Relaxed structures from a DFT study of these cases:
- tetrakis(dimethylamido)hafnium adsorbed on a full inhibitor layer of 1-hexyne (bound by BuCCH → C6H9* + ½ H2; 6.1 per nm²) on bare Cu(111)
- the reaction Hf(NMe2)4 → Hf(NMe2)3* + NMe2* (Hf(NMe2)4 = tetrakis(dimethylamido)hafnium) at a full inhibitor layer of 1-hexyne (bound by BuCCH → C6H9* + ½ H2; 6.1 per nm²) on bare Cu(111)
- the reaction Hf(NMe2)4 → C8H23HfN4* + H* (by C-H scission; Hf(NMe2)4 = tetrakis(dimethylamido)hafnium) at a full inhibitor layer of 1-hexyne (bound by BuCCH → C6H9* + ½ H2; 6.1 per nm²) on bare Cu(111)
- tetrakis(dimethylamido)hafnium adsorbed on a full inhibitor layer of 1-hexyne (bound by BuCCH → C6H9* + ½ H2; 6.1 per nm²), less one molecule per cell, on bare Cu(111)
- the reaction Hf(NMe2)4 → C8H23HfN4* + H* (by C-H scission; Hf(NMe2)4 = tetrakis(dimethylamido)hafnium) at a full inhibitor layer of 1-hexyne (bound by BuCCH → C6H9* + ½ H2; 6.1 per nm²), less one molecule per cell, on bare Cu(111)
- the reaction Hf(NMe2)4 → Hf(NMe2)3* + NMe2* (Hf(NMe2)4 = tetrakis(dimethylamido)hafnium) at a full inhibitor layer of 1-hexyne (bound by BuCCH → C6H9* + ½ H2; 6.1 per nm²), less one molecule per cell, on bare Cu(111)

They can include metastable forms and reference structures, such as a clean host or a free molecule. Learned potentials proposed many of the starting structures, and made any amorphous part.

A slab (C62Cu108H105HfN4), relaxed in r2SCAN+rVV10 with the first 54 atoms held:
280
Lattice="13.0813 0 0 -6.5407 11.3288 0 0 0 35" pbc="T T F"
Cu 2.907 0 6
Cu 7.267 0 6
Cu 11.628 0 6
Cu 0.727 1.259 6
Cu 5.087 1.259 6
Cu 9.448 1.259 6
Cu -1.454 2.518 6
Cu 2.907 2.518 6
Cu 7.267 2.518 6
Cu 0.727 3.776 6
Cu 5.087 3.776 6
Cu 9.448 3.776 6
Cu -1.454 5.035 6
Cu 2.907 5.035 6
Cu 7.267 5.035 6
Cu -3.634 6.294 6
Cu 0.727 6.294 6
Cu 5.087 6.294 6
Cu -1.454 7.553 6
Cu 2.907 7.553 6
Cu 7.267 7.553 6
Cu -3.634 8.811 6
Cu 0.727 8.811 6
Cu 5.087 8.811 6
Cu -5.814 10.07 6
Cu -1.453 10.07 6
Cu 2.907 10.07 6
Cu 1.454 0 8.056
Cu 5.814 0 8.056
Cu 10.174 0 8.056
Cu -0.727 1.259 8.056
Cu 3.634 1.259 8.056
Cu 7.994 1.259 8.056
Cu 1.454 2.518 8.056
Cu 5.814 2.518 8.056
Cu 10.174 2.518 8.056
Cu -0.727 3.776 8.056
Cu 3.634 3.776 8.056
Cu 7.994 3.776 8.056
Cu -2.907 5.035 8.056
Cu 1.454 5.035 8.056
Cu 5.814 5.035 8.056
Cu -0.727 6.294 8.056
Cu 3.634 6.294 8.056
Cu 7.994 6.294 8.056
Cu -2.907 7.553 8.056
Cu 1.454 7.553 8.056
Cu 5.814 7.553 8.056
Cu -5.087 8.811 8.056
Cu -0.727 8.811 8.056
Cu 3.634 8.811 8.056
Cu -2.907 10.07 8.056
Cu 1.454 10.07 8.056
Cu 5.814 10.07 8.056
Cu 2.174 1.253 10.066
Cu 6.533 1.252 10.065
Cu 10.895 1.252 10.065
Cu -0.001 2.51 10.125
Cu 4.358 2.51 10.123
Cu 8.719 2.508 10.121
Cu 2.17 3.764 10.125
Cu 6.532 3.762 10.122
Cu 10.893 3.762 10.121
Cu -0.007 5.029 10.067
Cu 4.353 5.029 10.066
Cu 8.715 5.029 10.065
Cu -2.182 6.285 10.123
Cu 2.178 6.285 10.122
Cu 6.54 6.285 10.123
Cu -0.009 7.539 10.122
Cu 4.352 7.539 10.122
Cu 8.713 7.54 10.123
Cu -2.186 8.805 10.066
Cu 2.174 8.805 10.066
Cu 6.535 8.805 10.066
Cu -4.361 10.063 10.124
Cu -0.002 10.061 10.122
Cu 4.359 10.061 10.121
Cu -2.189 11.316 10.124
Cu 2.173 11.315 10.121
Cu 6.534 11.316 10.122
Cu 0.724 1.249 12.149
Cu 5.082 1.249 12.148
Cu 9.446 1.245 12.147
Cu 2.906 2.514 12.149
Cu 7.269 2.508 12.147
Cu 11.63 2.51 12.148
Cu -1.459 5.023 12.148
Cu 2.902 5.025 12.148
Cu 7.265 5.022 12.148
Cu -3.633 6.29 12.148
Cu 0.726 6.286 12.149
Cu 5.09 6.287 12.148
Cu -3.634 8.802 12.149
Cu 0.724 8.799 12.148
Cu 5.084 8.798 12.146
Cu -5.811 10.063 12.148
Cu -1.451 10.065 12.148
Cu 2.91 10.062 12.147
Cu 2.898 0.001 12.171
Cu 0.716 3.779 12.175
Cu 5.08 3.775 12.167
Cu 9.44 3.769 12.161
Cu 2.899 7.549 12.167
Cu -1.46 7.55 12.166
Cu 7.261 7.551 12.168
Cu 0.722 11.325 12.163
Cu 5.083 11.323 12.163
C 2.249 1.136 13.595
C 6.612 1.12 13.587
C 10.979 1.12 13.587
C 0.06 4.915 13.599
C 4.428 4.905 13.589
C 8.8 4.898 13.584
C -2.103 8.679 13.592
C 2.252 8.68 13.591
C 6.609 8.682 13.59
C 8.461 5.604 14.547
C 1.904 1.813 14.577
C 6.219 1.782 14.561
C 10.621 1.804 14.56
C -0.303 5.569 14.591
C 4.053 5.582 14.559
C -2.454 9.361 14.568
C 1.901 9.354 14.572
C 6.239 9.35 14.569
C 5.783 2.511 15.734
H 4.688 2.61 15.707
C 10.216 2.554 15.73
H 9.126 2.693 15.706
H 0.434 2.768 15.703
H 6.17 3.537 15.685
H 1.997 3.55 15.727
H 10.64 3.566 15.673
C 3.65 6.32 15.739
H 2.556 6.419 15.749
C 8.081 6.362 15.721
H -1.804 6.456 15.732
H 7.007 6.589 15.67
H -0.281 7.313 15.731
H 4.037 7.346 15.67
H 8.586 7.338 15.702
C -2.853 10.118 15.737
C 1.5 10.106 15.743
C 5.821 10.089 15.742
H 4.73 10.22 15.712
H -3.942 10.265 15.714
H 0.416 10.282 15.7
H -2.422 11.126 15.674
H 1.958 11.104 15.703
H 6.237 11.105 15.694
C 1.512 2.564 15.753
C -0.716 6.305 15.769
C 6.22 1.839 17.042
C 10.633 1.876 17.041
H 7.897 4.648 17.016
H 5.229 5.562 16.993
C 8.406 5.619 17.023
C 4.137 5.653 17.032
H 5.842 0.811 17.06
H 1.366 0.859 17.065
H 10.229 0.857 17.063
H 2.932 1.637 17.086
C 1.856 1.839 17.061
H 7.313 1.757 17.055
H 11.724 1.767 17.059
H -0.755 4.598 17.086
H 3.753 4.628 17.074
H 9.478 5.397 17.051
H 0.763 5.468 17.099
C -0.324 5.606 17.078
H -2.863 8.435 17.087
H 1.405 8.415 17.081
H 5.83 8.387 17.065
H 2.951 9.232 17.08
H -1.351 9.314 17.063
H 7.326 9.295 17.071
C -2.439 9.445 17.052
C 1.87 9.407 17.058
C 6.235 9.405 17.052
H 9.077 2.759 18.228
H 6.108 3.622 18.232
H 10.572 3.66 18.237
H 6.942 6.649 18.21
H 4.099 7.438 18.23
H -3.968 10.373 18.243
H 0.371 10.397 18.236
H -2.452 11.24 18.234
C 1.446 2.623 18.3
C 5.742 2.59 18.276
C 10.166 2.642 18.269
H 4.648 2.664 18.253
H 0.372 2.837 18.253
H 1.943 3.602 18.291
C -0.769 6.368 18.319
C 3.733 6.406 18.291
C 8.006 6.399 18.267
H -1.857 6.509 18.291
H 2.64 6.482 18.339
H -0.34 7.376 18.298
H 8.535 7.36 18.28
C -2.881 10.232 18.277
C 1.449 10.205 18.284
C 5.769 10.162 18.287
H 4.677 10.256 18.262
H 1.926 11.192 18.255
H 6.154 11.188 18.25
H 5.355 5.665 19.528
H 1.283 0.915 19.631
H 10.156 0.962 19.646
C 1.767 1.895 19.598
C 6.184 1.943 19.581
H 7.275 1.879 19.641
C 10.561 1.976 19.58
H 7.749 4.684 19.573
C 8.289 5.636 19.554
C -0.375 5.666 19.613
C 4.265 5.744 19.555
C 1.784 9.502 19.591
C 6.198 9.498 19.589
C -2.491 9.562 19.586
H 5.794 0.925 19.67
H 2.844 1.73 19.705
H 11.648 1.9 19.676
H -0.86 4.688 19.69
H 3.868 4.731 19.664
H 9.354 5.409 19.651
H 0.705 5.495 19.655
H 1.278 8.534 19.654
H 5.794 8.485 19.667
H -2.941 8.568 19.668
H 2.858 9.314 19.679
H -1.407 9.434 19.659
H 7.288 9.419 19.65
H 5.835 2.511 20.447
H 10.188 2.54 20.437
H 7.989 6.209 20.434
H -2.818 10.145 20.45
H 1.429 2.463 20.468
H -0.651 6.249 20.496
H 3.994 6.305 20.451
H 1.476 10.094 20.457
H 5.855 10.063 20.458
H 1.892 6.934 21.261
H -2.796 6.963 21.379
H 2.279 4.49 21.535
H -0.897 3.865 22.029
H -2.939 5.474 22.325
H -1.409 8.852 22.324
C -2.853 6.562 22.402
C 1.89 7.011 22.358
C 2.272 4.66 22.623
H 1.239 7.85 22.622
H -0.499 2.284 22.712
H 10.9 2.848 22.701
H 2.913 7.275 22.669
C -1.139 3.17 22.846
H -3.792 6.939 22.841
H 3.318 4.815 22.928
N 1.44 5.787 22.983
H 1.914 3.747 23.104
N -1.704 6.936 23.191
C -1.579 8.375 23.302
H -2.484 8.829 23.733
Hf -0.298 5.715 24.039
H -0.74 8.643 23.954
N -0.939 3.796 24.137
H -0.592 2.015 25.221
H 10.803 2.555 25.203
C -1.236 2.907 25.235
N 0.09 6.423 25.902
H 2.178 6.524 25.879
H -1.08 3.418 26.188
H -1.989 6.503 26.225
C 1.343 6.749 26.544
C -1.05 6.731 26.743
H 1.397 7.815 26.813
H -1.08 7.797 27.019
H 1.483 6.177 27.473
H -1.038 6.152 27.678

A slab (C56Cu108H96HfN4), relaxed in r2SCAN+rVV10 with the first 54 atoms held:
265
Lattice="13.0813 0 0 -6.5407 11.3288 0 0 0 32.5" pbc="T T F"
Cu 2.907 0 6
Cu 7.267 0 6
Cu 11.628 0 6
Cu 0.727 1.259 6
Cu 5.087 1.259 6
Cu 9.448 1.259 6
Cu -1.454 2.518 6
Cu 2.907 2.518 6
Cu 7.267 2.518 6
Cu 0.727 3.776 6
Cu 5.087 3.776 6
Cu 9.448 3.776 6
Cu -1.454 5.035 6
Cu 2.907 5.035 6
Cu 7.267 5.035 6
Cu -3.634 6.294 6
Cu 0.727 6.294 6
Cu 5.087 6.294 6
Cu -1.454 7.553 6
Cu 2.907 7.553 6
Cu 7.267 7.553 6
Cu -3.634 8.811 6
Cu 0.727 8.811 6
Cu 5.087 8.811 6
Cu -5.814 10.07 6
Cu -1.453 10.07 6
Cu 2.907 10.07 6
Cu 1.454 0 8.056
Cu 5.814 0 8.056
Cu 10.174 0 8.056
Cu -0.727 1.259 8.056
Cu 3.634 1.259 8.056
Cu 7.994 1.259 8.056
Cu 1.454 2.518 8.056
Cu 5.814 2.518 8.056
Cu 10.174 2.518 8.056
Cu -0.727 3.776 8.056
Cu 3.634 3.776 8.056
Cu 7.994 3.776 8.056
Cu -2.907 5.035 8.056
Cu 1.454 5.035 8.056
Cu 5.814 5.035 8.056
Cu -0.727 6.294 8.056
Cu 3.634 6.294 8.056
Cu 7.994 6.294 8.056
Cu -2.907 7.553 8.056
Cu 1.454 7.553 8.056
Cu 5.814 7.553 8.056
Cu -5.087 8.811 8.056
Cu -0.727 8.811 8.056
Cu 3.634 8.811 8.056
Cu -2.907 10.07 8.056
Cu 1.454 10.07 8.056
Cu 5.814 10.07 8.056
Cu 10.895 1.249 10.052
Cu 2.182 1.254 10.075
Cu 6.538 1.253 10.073
Cu 0.011 2.503 10.112
Cu 4.356 2.503 10.129
Cu 8.702 2.525 10.102
Cu 2.175 3.768 10.13
Cu 6.528 3.767 10.134
Cu 10.884 3.78 10.113
Cu -0.007 5.022 10.061
Cu 4.356 5.03 10.072
Cu 8.716 5.034 10.075
Cu -2.185 6.285 10.129
Cu 2.173 6.278 10.136
Cu 6.536 6.281 10.129
Cu -0.01 7.539 10.136
Cu 4.347 7.542 10.137
Cu 8.71 7.542 10.13
Cu -2.182 8.805 10.072
Cu 2.173 8.798 10.067
Cu 6.536 8.806 10.073
Cu 4.352 10.041 10.11
Cu -4.363 10.053 10.133
Cu -0.003 10.053 10.136
Cu -6.527 11.316 10.101
Cu -2.189 11.318 10.128
Cu 2.159 11.308 10.109
Cu 11.616 0.027 12.07
Cu 9.475 1.264 12.071
Cu 11.608 2.486 12.093
Cu 2.924 10.103 12.144
Cu 2.886 0.011 12.166
Cu 7.266 0.006 12.176
Cu 5.106 1.25 12.167
Cu 0.7 1.251 12.191
Cu 2.913 2.529 12.157
Cu 7.288 2.53 12.162
Cu 0.703 3.766 12.162
Cu 5.074 3.786 12.168
Cu 9.455 3.753 12.192
Cu -1.449 5.011 12.163
Cu 2.917 5.028 12.182
Cu 7.288 5.026 12.168
Cu -3.626 6.305 12.156
Cu 0.71 6.264 12.168
Cu 5.094 6.312 12.155
Cu -1.465 7.558 12.179
Cu 2.876 7.558 12.179
Cu 7.25 7.567 12.168
Cu -3.62 8.805 12.169
Cu 0.746 8.787 12.18
Cu 5.092 8.814 12.178
Cu -5.816 10.092 12.16
Cu -1.442 10.084 12.156
C 2.145 1.225 13.581
C 6.518 1.223 13.592
C -0.032 4.988 13.591
C 4.352 5.004 13.589
C 8.696 5.003 13.584
C -2.218 8.793 13.589
C 2.159 8.79 13.604
C 6.505 8.785 13.597
C 2.562 1.897 14.543
H 4.545 11.142 14.546
H 9.568 0.683 14.597
C 6.902 1.9 14.563
C 4.746 5.653 14.575
C 9.117 5.664 14.551
C -1.8 9.425 14.575
C 2.538 9.389 14.625
C 6.934 9.409 14.583
C 0.061 5.095 14.821
H -0.735 1.938 15.02
H 10.832 2.822 15.062
C 10.276 0.122 15.221
H -2.429 6.55 15.639
C 11.526 2.241 15.68
C 3.004 2.611 15.721
C 7.326 2.64 15.732
H 4.101 2.681 15.7
H 8.411 2.807 15.677
H 2.651 3.649 15.66
H 6.882 3.645 15.69
C -3.508 6.367 15.731
H 6.282 6.502 15.686
H -3.967 7.366 15.744
H 4.774 7.384 15.725
C -5.662 10.116 15.749
H -4.569 10.211 15.67
H -0.251 10.241 15.698
C 3.031 10.186 15.731
H -6.039 11.148 15.72
H -1.734 11.165 15.707
C 5.192 6.367 15.751
C -1.345 10.137 15.75
H 1.943 6.563 16.144
C 0.205 5.287 16.243
H 0.433 7.431 16.153
C 10.838 1.03 16.297
H 3.727 9.595 16.345
H -1.144 2.909 16.438
H 2.201 10.464 16.398
C 0.95 6.578 16.606
H 0.732 4.429 16.686
H -0.787 5.296 16.72
H 11.55 0.466 16.916
H 10.033 1.35 16.973
H 1.444 1.877 17.021
C 2.538 1.952 17.026
H 9.732 4.633 17.008
C 9.254 5.62 17.033
H 2.913 0.923 17.054
H 7.41 0.951 17.07
H 5.877 1.797 17.088
C 6.962 1.951 17.052
H 5.203 4.649 17.057
H 8.175 5.434 17.076
H 3.729 5.59 17.135
C 4.819 5.676 17.068
H 7.453 8.438 17.106
H -1.289 8.482 17.136
H -2.833 9.303 17.072
H 5.952 9.339 17.129
C -1.75 9.473 17.072
C 7.041 9.453 17.079
C 1.053 6.745 18.115
H 2.802 8.019 18.123
H 1.277 8.898 18.124
H 4.091 2.845 18.212
H 7.017 3.759 18.211
H 6.447 6.467 18.23
H -3.807 7.396 18.241
H -4.477 10.439 18.173
H -1.852 11.283 18.225
C 3.005 2.704 18.265
C 7.413 2.739 18.273
H 8.505 2.84 18.258
H 2.576 3.714 18.258
C -3.389 6.383 18.276
C 5.353 6.412 18.289
H -2.3 6.513 18.257
H 5.005 7.451 18.268
C -5.55 10.247 18.282
C -1.36 10.306 18.285
H -0.285 10.516 18.252
H -6.026 11.236 18.28
H 1.56 5.87 18.542
H 0.044 6.742 18.549
C 1.783 8.014 18.52
H 11.558 2.064 18.612
H -0.039 3.03 18.616
H -1.612 3.829 18.627
H 2.915 10.99 18.927
C -1.06 2.962 19.026
H 4.641 11.264 19.202
H 3.094 1.007 19.619
C 2.647 2.004 19.57
H 5.888 1.993 19.627
C 6.977 2.095 19.58
H 8.188 5.606 19.637
C 9.276 5.705 19.576
C 4.937 5.758 19.599
H 1.845 8.123 19.605
C -1.709 9.631 19.604
C 7.276 9.552 19.611
C 3.734 10.836 19.649
H 7.407 1.096 19.682
H 1.566 1.881 19.682
H 5.292 4.725 19.656
H 9.7 4.7 19.659
H 3.848 5.737 19.695
H 7.802 8.594 19.664
H -1.191 8.673 19.702
H -2.782 9.434 19.676
H 3.895 9.749 19.728
H 6.213 9.35 19.759
H 3.006 2.57 20.433
H 7.296 2.681 20.445
H -3.473 6.276 20.446
H -5.469 10.171 20.446
N -1.066 2.934 20.467
H 5.339 6.297 20.46
H -1.426 10.252 20.458
H 0.592 4.23 20.719
H -0.983 5.041 20.667
N 9.992 0.108 20.934
C -0.466 4.134 21.016
H 1.43 10.798 20.963
C 2.335 10.794 21.59
Hf 11.317 1.456 21.706
H 2.555 9.739 21.82
H 9.241 3.343 21.87
H -0.509 4.128 22.109
H 1.873 0.333 22.214
H 1.194 1.962 22.326
N -0.221 0.425 22.534
H 2.098 11.303 22.527
H 6.888 9.713 22.615
C 1.115 0.948 22.725
H 5.172 10.038 22.915
C 9.381 3.29 22.957
C 6.183 10.419 23.08
N 10.428 2.344 23.295
H 9.618 4.308 23.302
H 8.413 3.007 23.397
H 1.388 0.98 23.791
H 6.379 10.405 24.163
C 10.662 2.265 24.717
H 11.464 1.556 24.927
H 10.95 3.241 25.136
H 9.763 1.936 25.26

A slab (C56Cu108H96HfN4), relaxed in r2SCAN+rVV10 with the first 54 atoms held:
265
Lattice="13.0813 0 0 -6.5407 11.3288 0 0 0 32.5" pbc="T T F"
Cu 2.907 0 6
Cu 7.267 0 6
Cu 11.628 0 6
Cu 0.727 1.259 6
Cu 5.087 1.259 6
Cu 9.448 1.259 6
Cu -1.454 2.518 6
Cu 2.907 2.518 6
Cu 7.267 2.518 6
Cu 0.727 3.776 6
Cu 5.087 3.776 6
Cu 9.448 3.776 6
Cu -1.454 5.035 6
Cu 2.907 5.035 6
Cu 7.267 5.035 6
Cu -3.634 6.294 6
Cu 0.727 6.294 6
Cu 5.087 6.294 6
Cu -1.454 7.553 6
Cu 2.907 7.553 6
Cu 7.267 7.553 6
Cu -3.634 8.811 6
Cu 0.727 8.811 6
Cu 5.087 8.811 6
Cu -5.814 10.07 6
Cu -1.453 10.07 6
Cu 2.907 10.07 6
Cu 1.454 0 8.056
Cu 5.814 0 8.056
Cu 10.174 0 8.056
Cu -0.727 1.259 8.056
Cu 3.634 1.259 8.056
Cu 7.994 1.259 8.056
Cu 1.454 2.518 8.056
Cu 5.814 2.518 8.056
Cu 10.174 2.518 8.056
Cu -0.727 3.776 8.056
Cu 3.634 3.776 8.056
Cu 7.994 3.776 8.056
Cu -2.907 5.035 8.056
Cu 1.454 5.035 8.056
Cu 5.814 5.035 8.056
Cu -0.727 6.294 8.056
Cu 3.634 6.294 8.056
Cu 7.994 6.294 8.056
Cu -2.907 7.553 8.056
Cu 1.454 7.553 8.056
Cu 5.814 7.553 8.056
Cu -5.087 8.811 8.056
Cu -0.727 8.811 8.056
Cu 3.634 8.811 8.056
Cu -2.907 10.07 8.056
Cu 1.454 10.07 8.056
Cu 5.814 10.07 8.056
Cu 6.535 1.248 10.07
Cu 10.893 1.244 10.051
Cu 2.178 1.25 10.072
Cu 0.008 2.501 10.109
Cu 4.354 2.499 10.123
Cu 8.701 2.517 10.099
Cu 2.173 3.763 10.122
Cu 6.527 3.758 10.126
Cu 10.88 3.77 10.109
Cu -0.012 5.019 10.059
Cu 4.353 5.026 10.069
Cu 8.713 5.029 10.071
Cu -2.188 6.281 10.125
Cu 2.17 6.276 10.128
Cu 6.534 6.278 10.121
Cu -0.013 7.531 10.132
Cu 4.346 7.536 10.129
Cu 8.709 7.536 10.123
Cu -2.186 8.8 10.07
Cu 2.169 8.795 10.064
Cu 6.534 8.803 10.069
Cu -0.007 10.049 10.131
Cu 4.35 10.039 10.104
Cu -4.364 10.052 10.128
Cu -6.528 11.312 10.097
Cu -2.192 11.312 10.124
Cu 2.156 11.301 10.107
Cu 11.618 0.021 12.069
Cu 9.476 1.253 12.069
Cu 2.91 2.528 12.149
Cu 11.608 2.477 12.093
Cu 2.926 10.094 12.143
Cu 2.889 0.007 12.163
Cu 5.104 1.241 12.159
Cu 0.7 1.251 12.185
Cu 7.283 2.516 12.157
Cu 9.449 3.741 12.185
Cu 0.702 3.762 12.151
Cu 5.075 3.773 12.159
Cu -1.461 5.002 12.15
Cu 2.915 5.022 12.165
Cu 7.28 5.015 12.152
Cu -3.635 6.297 12.153
Cu 0.71 6.258 12.163
Cu 5.091 6.308 12.152
Cu -1.468 7.548 12.178
Cu 2.877 7.548 12.168
Cu 7.248 7.557 12.157
Cu -3.624 8.797 12.158
Cu 0.741 8.779 12.168
Cu 5.091 8.81 12.166
Cu -5.816 10.095 12.154
Cu -1.446 10.075 12.154
Cu 0.725 11.323 12.17
C 2.215 1.193 13.581
C 6.564 1.177 13.59
C -0.003 4.959 13.573
C 4.405 4.954 13.576
C 8.738 4.953 13.574
C -2.171 8.75 13.585
C 2.205 8.745 13.59
C 6.563 8.747 13.58
H 9.459 0.722 14.479
C 2.427 1.981 14.521
C 4.609 5.736 14.524
C 8.936 5.714 14.539
C 6.852 9.507 14.523
C 6.762 1.905 14.579
C 2.404 9.426 14.611
C -1.965 9.475 14.575
H 4.407 11.155 14.689
C -0.106 5.159 14.791
H 10.539 2.913 15.012
H -1.013 2.062 15.11
C 10.064 0.192 15.227
H 2.169 3.801 15.497
H 4.274 7.518 15.543
H -6.346 11.326 15.54
H 6.483 3.696 15.592
H 8.579 7.464 15.606
H -2.26 11.247 15.621
C 11.197 2.37 15.698
C 6.992 2.732 15.744
C 2.643 2.826 15.678
C 9.148 6.529 15.716
C 4.833 6.58 15.678
H -2.88 6.838 15.747
H 5.892 6.872 15.695
C -5.92 10.322 15.678
C 2.712 10.313 15.714
H -4.833 10.481 15.714
H 3.718 3.038 15.76
H 8.062 2.978 15.797
C -1.736 10.288 15.75
H -0.668 10.547 15.794
H 0.051 7.589 16.058
C -0.175 5.449 16.202
H 1.56 6.731 16.209
H 1.785 10.661 16.193
C 10.486 1.168 16.307
H -1.543 3.071 16.459
H -1.225 5.492 16.528
H 3.271 9.77 16.492
C 0.531 6.756 16.584
H 0.271 4.619 16.771
H 9.601 1.497 16.869
H 1.041 2.073 16.913
H 11.138 0.662 17.034
H 5.449 1.932 17.025
C 2.128 2.198 16.979
H 7.681 5.608 16.996
H 3.365 5.737 17.019
C 8.757 5.816 17.017
C 4.446 5.914 17.003
H -3.235 9.379 17.012
H 5.576 9.618 16.957
C 6.668 9.713 16.994
H 2.544 1.189 17.069
C 6.533 2.096 17.062
H 9.253 4.839 17.054
H 4.914 4.925 17.057
H 7.056 8.693 17.082
C -2.167 9.616 17.06
H 6.986 1.103 17.162
H -1.648 8.656 17.157
H 0.758 9.122 18.034
H 0.138 0.214 18.122
H 6.542 3.97 18.113
C 0.512 6.971 18.09
H 4.439 7.75 18.126
H 4.123 0.099 18.193
C 2.494 3.009 18.216
H 3.569 3.221 18.197
H 2 3.987 18.173
C 4.858 6.74 18.213
H 5.946 6.872 18.203
H 8.667 7.621 18.182
H 2.266 8.233 18.222
C -6 10.527 18.21
H -4.91 10.637 18.215
C 6.894 2.945 18.272
H 7.987 3.022 18.344
C 9.11 6.621 18.26
H -2.887 6.781 18.286
C -1.879 10.477 18.282
H -0.816 10.742 18.296
H -0.528 6.98 18.441
C 1.212 8.251 18.513
H 10.87 2.404 18.605
H -2.102 4.173 18.609
H 0.982 6.11 18.584
H -0.632 3.196 18.664
H 3.172 10.792 18.878
C -1.67 3.25 19.032
H 9.083 1.072 19.255
C 2.136 2.307 19.521
C 4.425 6.114 19.53
H 5.525 9.842 19.545
C 6.614 9.903 19.516
H 2.658 1.349 19.607
H 1.064 2.102 19.586
H 5.23 2.41 19.558
C 6.323 2.415 19.578
H 4.851 5.113 19.649
H 7.572 5.826 19.574
H 3.337 6.016 19.579
C 8.657 5.962 19.556
H 1.169 8.402 19.594
H 7.008 8.889 19.634
H -3.314 9.538 19.619
C -2.25 9.791 19.59
C 9.203 0.056 19.655
H 9.112 4.977 19.689
H -1.689 8.861 19.714
H 6.651 1.391 19.773
H 1.653 10.962 19.776
H 2.411 2.915 20.386
H 6.645 3.028 20.423
H 8.928 6.57 20.423
H 4.745 6.716 20.384
H -2.035 10.429 20.45
H 6.933 10.49 20.381
N -1.734 3.233 20.471
H 0.04 4.363 20.727
H -1.454 5.318 20.729
H 3.881 9.336 20.811
N 9.938 0.068 20.901
C -1.016 4.356 21.041
C 3.458 10.083 21.5
Hf 10.417 1.882 21.703
H 2.456 9.718 21.781
H 0.09 1.23 21.924
H -1.034 4.32 22.136
H 7.571 4.427 22.172
H 9.314 4.68 22.305
H 4.077 10.101 22.399
N 8.72 2.674 22.496
H 6.677 2.11 22.55
C 8.481 4.088 22.692
H 7.834 0.804 22.854
C -0.087 1.225 23.007
C 7.64 1.867 23.024
N 11.609 1.536 23.303
H 0.2 0.231 23.382
H 0.603 1.958 23.452
H 8.355 4.333 23.757
H 7.514 2.019 24.107
C 11.348 1.587 24.722
H 10.303 1.843 24.906
H 11.553 0.621 25.208
H -1.106 2.339 25.225
